Relaxed structures: CdSe/MgS0.0625Se0.9375 on InP(001)

Each layer is strained to the substrate's lattice, and an alloy is one quasirandom cell.

A superlattice of the two layers (Cd24Mg24S2Se46), relaxed in r2SCAN:
96
Lattice="8.3226 0 0 0 8.3226 0 0 0 37.1985" pbc="T T T"
Cd 0.001 0 0.793
Cd 4.16 0 0.793
Cd 0.013 4.161 0.773
Cd 4.149 4.161 0.773
Se 2.081 0 2.412
Se 6.242 0 2.406
Se 2.081 4.161 2.406
Se 6.242 4.161 2.382
Cd 2.081 2.082 4.024
Cd 6.242 2.087 4.015
Cd 2.081 6.241 4.024
Cd 6.242 6.236 4.015
Se 4.164 2.082 5.638
Se 8.32 2.082 5.638
Se 4.164 6.24 5.638
Se 8.32 6.24 5.638
Cd -0.001 0 7.255
Cd 4.162 0 7.255
Cd 0 4.161 7.257
Cd 4.162 4.161 7.257
Se 2.081 0 8.875
Se 6.242 0 8.875
Se 2.081 4.161 8.875
Se 6.242 4.161 8.875
Cd 2.081 2.081 10.495
Cd 6.242 2.081 10.493
Cd 2.081 6.241 10.495
Cd 6.242 6.242 10.493
Se 4.163 2.084 12.112
Se 8.321 2.084 12.112
Se 4.163 6.239 12.112
Se 8.321 6.239 12.112
Cd 4.163 0 13.726
Cd 8.321 0 13.726
Cd 4.168 4.161 13.736
Cd 8.316 4.161 13.736
Se 2.081 0 15.338
Se 6.242 0 15.345
Se 2.081 4.161 15.344
Se 6.242 4.161 15.369
Cd 2.081 2.079 16.958
Cd 6.242 2.067 16.978
Cd 2.081 6.244 16.957
Cd 6.242 6.255 16.978
Se 0.011 2.063 18.594
Se 4.151 2.063 18.594
Se 0.011 6.26 18.593
Se 4.151 6.26 18.593
Mg 0.004 4.161 20.042
Mg 4.157 4.161 20.042
Mg 0.065 0 20.104
Mg 4.096 0 20.104
S 2.081 -0.001 21.533
Se 6.242 0 21.522
Se 2.081 4.161 21.536
Se 6.242 4.162 21.528
Mg 2.081 2.018 22.958
Mg 6.242 2.078 23.015
Mg 6.242 6.245 23.015
Mg 2.081 6.304 22.959
Se 0.015 2.072 24.481
Se 4.147 2.072 24.481
Se 0.015 6.25 24.482
Se 4.147 6.25 24.482
Mg 0 0 25.984
Mg 4.162 0 25.984
Mg 0.006 4.161 25.971
Mg 4.155 4.161 25.971
Se 2.081 0 27.474
Se 6.242 0 27.476
Se 2.081 4.161 27.473
Se 6.242 4.161 27.474
Mg 2.081 2.081 28.965
Mg 6.242 2.074 28.979
Mg 2.081 6.242 28.965
Mg 6.242 6.248 28.978
Se 0.009 2.066 30.468
Se 4.153 2.066 30.468
Se 0.009 6.256 30.468
Se 4.153 6.256 30.468
Mg 0.003 4.161 31.935
Mg 4.158 4.161 31.934
Mg 0.062 0 31.99
Mg 4.1 0 31.99
S 2.081 -0.001 33.414
Se 6.242 0 33.413
Se 2.081 4.161 33.426
Se 6.242 4.161 33.42
Mg 2.081 2.014 34.842
Mg 2.081 6.307 34.842
Mg 6.242 2.077 34.906
Mg 6.242 6.246 34.906
Se 0.018 2.071 36.354
Se 4.144 2.071 36.354
Se 0.017 6.252 36.354
Se 4.144 6.252 36.354
